Relaxed structures: R-3c AlF3(11-20) on Fd-3m Lu2Ti2O7(110)

2 cells of AlF3(11-20) on 1 of Lu2Ti2O7(110), with [2-201] along [1-10]; the film is strained by +3.6% and −2.5% in the plane and +0.7% along its normal. The learned potential PET-MAD placed the film on the substrate, for up to three pairs of terminations. DFT then relaxed up to 6 Å on each side of the interface, with the rest of the substrate held and the rest of the film rigid, and the same atoms of each slab alone.

The strained slab of R-3c AlF3(11-20) alone (32 Al and 96 F atoms), relaxed in r2SCAN+rVV10:
128
Lattice="7.0265 0 0 0 9.937 0 0 0 33.6" pbc="T T F"
F 5.651 0.646 6.927
F 1.329 2.183 6.955
F 5.646 5.522 6.968
F 1.333 7.234 6.994
F 3.483 1.383 7.999
F 3.484 6.346 7.985
Al 5.254 1.345 8.357
Al 1.716 1.435 8.363
Al 5.252 6.296 8.362
Al 1.72 6.418 8.367
F 6.999 1.382 8.912
F 7 6.352 8.906
F 5.007 2.895 9.208
F 1.963 4.857 9.208
F 5.008 7.853 9.205
F 1.964 9.817 9.21
F 4.931 0.331 9.758
F 2.041 2.44 9.767
F 4.922 5.309 9.775
F 2.055 7.399 9.783
F 6.995 3.876 10.352
F 7.003 8.833 10.352
Al 1.72 3.896 10.733
Al 5.245 3.85 10.736
Al 5.252 8.817 10.73
Al 1.727 8.862 10.736
F 3.482 3.876 11.136
F 3.49 8.847 11.135
F 1.433 0.397 11.704
F 5.533 2.375 11.701
F 1.43 5.368 11.703
F 5.536 7.345 11.702
F 1.431 2.872 12.193
F 5.537 4.868 12.197
F 1.438 7.847 12.201
F 5.541 9.84 12.19
F 3.486 1.39 12.732
F 3.486 6.357 12.735
Al 1.73 1.389 13.17
Al 5.242 1.386 13.17
Al 1.73 6.357 13.17
Al 5.242 6.354 13.17
F 6.997 1.392 13.611
F 6.997 6.361 13.611
F 4.928 2.864 14.139
F 2.051 4.88 14.145
F 4.928 7.833 14.139
F 2.051 9.849 14.145
F 4.917 0.383 14.614
F 2.06 2.394 14.612
F 4.917 5.351 14.614
F 2.06 7.363 14.612
F 6.999 3.879 15.141
F 6.999 8.847 15.141
Al 1.729 3.87 15.585
Al 5.243 3.873 15.585
Al 1.729 8.838 15.585
Al 5.243 8.842 15.585
F 3.484 3.877 16.026
F 3.484 8.845 16.026
F 1.415 0.38 16.554
F 5.564 2.396 16.56
F 1.415 5.349 16.554
F 5.564 7.365 16.56
F 1.403 2.867 17.029
F 5.573 4.878 17.027
F 1.403 7.835 17.029
F 5.573 9.847 17.027
F 3.486 1.394 17.556
F 3.486 6.363 17.556
Al 1.73 1.389 18
Al 5.242 1.386 18
Al 1.73 6.357 18
Al 5.242 6.354 18
F 6.997 1.392 18.441
F 6.997 6.361 18.441
F 4.928 2.864 18.969
F 2.051 4.88 18.975
F 4.928 7.833 18.969
F 2.051 9.849 18.975
F 4.917 0.383 19.444
F 2.06 2.394 19.442
F 4.917 5.351 19.444
F 2.06 7.363 19.442
F 6.999 3.879 19.971
F 6.999 8.847 19.971
Al 1.729 3.87 20.415
Al 5.243 3.873 20.415
Al 1.729 8.838 20.415
Al 5.243 8.842 20.415
F 3.484 3.877 20.856
F 3.484 8.845 20.856
F 1.428 0.385 21.398
F 5.54 2.397 21.41
F 1.428 5.353 21.398
F 5.54 7.366 21.41
F 1.426 2.879 21.88
F 5.535 4.868 21.881
F 1.426 7.847 21.88
F 5.535 9.836 21.881
F 3.488 1.39 22.454
F 3.488 6.359 22.454
Al 1.723 1.409 22.853
Al 5.249 1.366 22.861
Al 5.249 6.335 22.861
Al 1.723 6.377 22.853
F 7 1.379 23.246
F 7 6.347 23.246
F 2.044 4.922 23.823
F 2.044 9.891 23.823
F 4.93 2.802 23.86
F 4.93 7.771 23.86
F 4.999 0.396 24.38
F 1.969 2.368 24.376
F 4.999 5.365 24.38
F 1.969 7.336 24.376
F 7 3.846 24.689
F 7 8.815 24.689
Al 1.718 3.918 25.231
Al 1.718 8.887 25.231
Al 5.256 3.833 25.252
Al 5.256 8.801 25.252
F 3.482 3.85 25.606
F 3.482 8.818 25.606
F 1.34 4.663 26.65
F 1.34 9.632 26.65
F 5.655 3.29 26.748
F 5.655 8.259 26.748
